Relaxed crystal structures

NbO(PO4) (I-4m2), relaxed in r2SCAN:
{"group": "I-4m2", "cell": {"a": 6.487, "c": 3.903}, "sites": [["Nb", "2a", 0, 0, 0], ["P", "2c", 0, 0.5, 0.25], ["O", "2b", 0, 0, 0.5], ["O", "8i", 0.3063, 0, 0.9733]]}

NbO(PO4) (P-1), relaxed in r2SCAN:
{"group": "P-1", "cell": {"a": 5.119, "b": 5.253, "c": 7.68, "alpha": 103.16, "beta": 74.94, "gamma": 75.86}, "sites": [["Nb", "2i", 0.8243, 0.0554, 0.1987], ["P", "2i", 0.3464, 0.6946, 0.3192], ["O", "2i", 0.1312, 0.1478, 0.0588], ["O", "2i", 0.5377, 0.3943, 0.2123], ["O", "2i", 0.1032, 0.753, 0.2374], ["O", "2i", 0.7756, 0.2684, 0.4697], ["O", "2i", 0.5189, 0.8903, 0.2912]]}

NbO(PO4) (P42/m), relaxed in r2SCAN:
{"group": "P4_2/m", "cell": {"a": 4.324, "c": 15.898}, "sites": [["Nb", "4i", 0, 0.5, 0.0997], ["P", "2d", 0.5, 0, 0], ["P", "2e", 0, 0, 0.25], ["O", "4j", 0.7959, 0.7403, 0], ["O", "8k", 0.3209, 0.7893, 0.0767], ["O", "8k", 0.841, 0.7578, 0.1943]]}

NbO(PO4) (P42), relaxed in r2SCAN:
{"group": "P4_2", "cell": {"a": 4.489, "c": 14.704}, "sites": [["Nb", "2c", 0, 0.5, 0.8865], ["Nb", "2c", 0.5, 0, 0.0138], ["P", "2c", 0, 0.5, 0.0928], ["P", "2a", 0, 0, 0.2282], ["O", "4d", 0.8385, 0.7083, 0.0083], ["O", "4d", 0.2922, 0.723, 0.0934], ["O", "4d", 0.3179, 0.766, 0.9116], ["O", "4d", 0.8473, 0.7395, 0.1761], ["O", "4d", 0.8566, 0.7601, 0.7889]]}

NbO(PO4) (C2/c), relaxed in r2SCAN:
{"group": "C2/c", "cell": {"a": 15.275, "b": 4.513, "c": 9.134, "beta": 91.27}, "sites": [["Nb", "8f", 0.1499, 0.2485, 0.268], ["P", "4c", 0.25, 0.25, 0], ["P", "4e", 0, 0.757, 0.25], ["O", "8f", 0.2561, 0.4596, 0.1573], ["O", "8f", 0.1666, 0.0847, 0.0776], ["O", "8f", 0.3208, 0.0007, 0.0804], ["O", "8f", 0.0573, 0.9764, 0.3419], ["O", "8f", 0.063, 0.5492, 0.1714]]}

NbO(PO4) (C2221), relaxed in r2SCAN:
{"group": "C222_1", "cell": {"a": 15.311, "b": 4.449, "c": 9.154}, "sites": [["Nb", "8c", 0.1501, 0.0037, 0.2689], ["P", "4a", 0.2516, 0, 0], ["P", "4b", 0, 0.5096, 0.25], ["O", "8c", 0.2519, 0.2292, 0.1518], ["O", "8c", 0.1718, 0.8151, 0.0891], ["O", "8c", 0.327, 0.7783, 0.0791], ["O", "8c", 0.0559, 0.731, 0.3426], ["O", "8c", 0.0637, 0.2988, 0.1715]]}

NbO(PO4) (Ima2), relaxed in r2SCAN:
{"group": "Ima2", "cell": {"a": 15.674, "b": 4.436, "c": 8.965}, "sites": [["Nb", "8c", 0.147, 0.5011, 0.27], ["P", "4b", 0.25, 0.501, -0.0018], ["P", "4a", 0, 0, 0.2607], ["O", "4b", 0.25, 0.7131, 0.1618], ["O", "4b", 0.25, 0.2565, 0.8538], ["O", "8c", 0.1705, 0.3123, 0.0843], ["O", "8c", 0.1748, 0.7228, 0.9182], ["O", "8c", 0.0576, 0.2192, 0.35], ["O", "8c", 0.0596, 0.7873, 0.1743]]}

NbO(PO4) (C2221), relaxed in r2SCANh:
{"group": "C222_1", "cell": {"a": 15.276, "b": 4.437, "c": 9.124}, "sites": [["Nb", "8c", 0.1502, 0.0033, 0.2691], ["P", "4a", 0.2517, 0, 0], ["P", "4b", 0, 0.5098, 0.25], ["O", "8c", 0.252, 0.2293, 0.1517], ["O", "8c", 0.172, 0.8156, 0.0894], ["O", "8c", 0.327, 0.7783, 0.0794], ["O", "8c", 0.0559, 0.7315, 0.3425], ["O", "8c", 0.0639, 0.2987, 0.172]]}

NbO(PO4) (C2/c), relaxed in r2SCAN:
{"group": "C2/c", "cell": {"a": 8.179, "b": 5.486, "c": 15.866, "beta": 111.7}, "sites": [["Nb", "8f", 0.1786, 0.439, 0.0995], ["P", "4a", 0, 0, 0], ["P", "4e", 0, 0.2692, 0.25], ["O", "8f", 0.9646, 0.2989, 0.9783], ["O", "8f", 0.1615, 0.0914, 0.0961], ["O", "8f", 0.3514, 0.4858, 0.0525], ["O", "8f", 0.3373, 0.6011, 0.2111], ["O", "8f", 1.0227, 0.4272, 0.1761]]}

NbO(PO4) (C2), relaxed in r2SCANh:
{"group": "C2", "cell": {"a": 4.385, "b": 15.262, "c": 4.609, "beta": 86.9}, "sites": [["Nb", "2b", 0, 0.1175, 0.5], ["Nb", "2b", 0, 0.4194, 0.5], ["P", "2a", 0, 0.0009, 0], ["P", "2b", 0, 0.765, 0.5], ["O", "4c", 0.2313, 0.0071, 0.296], ["O", "4c", 0.8006, 0.0834, 0.1735], ["O", "4c", 0.776, 0.9289, 0.1695], ["O", "4c", 0.6985, 0.2026, 0.6764], ["O", "4c", 0.7637, 0.8226, 0.6654]]}

NbO(PO4) (P-4m2), relaxed in r2SCAN:
{"group": "P-4m2", "cell": {"a": 6.456, "c": 4.018}, "sites": [["Nb", "2g", 0, 0.5, 0.2027], ["P", "1a", 0, 0, 0], ["P", "1c", 0.5, 0.5, 0.5], ["O", "2g", 0, 0.5, 0.7598], ["O", "4j", 0.1921, 0, 0.7777], ["O", "4k", 0.3055, 0.5, 0.2817]]}
